Relaxed structures from a DFT study of the aqueous cleavage of the Ga-O bond of Ga(OH)2(H2O)-OSn(OH)3 (a cluster model of an oxide of In, Ga, Zn or Sn, such as IGZO or ITO) by HF with H3O⁺; 3 further explicit waters, its parts already together

They can include metastable forms and fragments. Learned potentials proposed many of the starting structures.

The reactants' complex (1 F, 1 Ga, 17 H, 11 O and 1 Sn atoms, charge +1, singlet), relaxed in B3LYP-D4 in a continuum of water:
31
pbc="F F F"
O -1.209 -2.021 0.959
Sn 0.063 -1.887 -0.622
O 0.895 -3.681 -0.617
O -1.431 -1.272 -1.79
O 1.163 -0.377 0.213
Ga 1.476 1.376 -0.492
O -0.141 2.292 0.023
O 2.931 2.184 0.231
O 1.459 1.037 -2.299
F -0.769 1.774 2.403
O -2.391 0.184 1.482
O -2.296 1.114 -0.971
O 1.335 -1.53 -2.393
O 1.012 -0.117 2.768
H -0.784 -2.402 1.746
H 0.518 -4.233 0.089
H -1.177 -1.281 -2.728
H -0.36 2.162 1.013
H 2.714 2.666 1.044
H 2.1 1.558 -2.806
H 2.211 -1.951 -2.349
H 1.115 -0.345 1.236
H -1.72 0.84 1.942
H -1.908 -0.718 1.331
H -2.521 0.565 0.558
H -3.017 1.502 -1.49
H -2.031 0.259 -1.409
H 1.487 -0.526 -2.508
H 0.381 0.65 2.769
H -0.95 1.949 -0.46
H 1.845 0.227 3.125

The products' complex (1 F, 1 Ga, 17 H, 11 O and 1 Sn atoms, charge +1, singlet), relaxed in B3LYP-D4 in a continuum of water:
31
pbc="F F F"
O -0.336 2.31 1.776
Sn 1.137 0.922 1.551
O 2.436 -0.72 0.873
O 1.735 1.789 -0.179
O -0.192 -0.551 1.812
Ga 0.198 -0.835 -2.207
O -0.033 1.023 -1.861
O 1.786 -1.434 -1.516
O -1.172 -1.832 -1.38
F 0.004 -1.019 -3.989
O -3.19 -0.536 -0.482
O -1.97 1.888 -0.339
O 2.401 1.187 3.059
O -0.33 -2.982 0.746
H 0.558 -3.354 0.631
H 2.194 -1.038 -0.071
H 2.621 1.496 -0.453
H 0.732 1.382 -1.28
H 2.44 -1.506 1.447
H -0.835 -2.365 -0.568
H -2.002 -1.313 -1.066
H -2.861 0.393 -0.394
H 2.532 -1.324 -2.126
H 0.009 3.215 1.705
H -3.942 -0.492 -1.092
H -1.441 2.116 0.477
H -2.422 2.701 -0.614
H 2.082 1.881 3.66
H -0.199 -2.118 1.226
H -0.866 1.322 -1.367
H -1.076 -0.207 2.02

An intermediate (1 F, 1 Ga, 17 H, 11 O and 1 Sn atoms, charge +1, singlet), relaxed in B3LYP-D4 in a continuum of water:
31
pbc="F F F"
O -0.362 -2.443 1.533
Sn 0.225 -1.893 -0.339
O 1.01 -3.637 -0.911
O -1.643 -1.344 -0.857
O 1.361 -0.497 0.772
Ga 1.363 1.421 0.616
O -0.231 2.021 -0.274
O 0.591 1.497 2.449
O 2.36 1.107 -1.111
F 2.569 2.701 1.058
O -1.278 -0.212 2.836
O -2.403 0.814 0.545
O 1.046 -0.947 -1.978
O -0.462 1.204 -2.73
H -0.958 -1.063 2.437
H 0.878 -4.313 -0.225
H -1.666 -1.055 -1.784
H -1.092 1.658 0.114
H -0.162 0.822 2.652
H 2.357 1.853 -1.734
H 1.962 0.308 -1.588
H 1.379 -0.782 1.701
H 0.309 2.372 2.762
H -0.986 -3.187 1.51
H -1.89 0.144 2.154
H -3.272 1.156 0.288
H -2.242 -0.007 0.001
H 1.456 -1.573 -2.596
H 0.057 0.367 -2.635
H -0.278 1.785 -1.263
H 0.002 1.723 -3.404
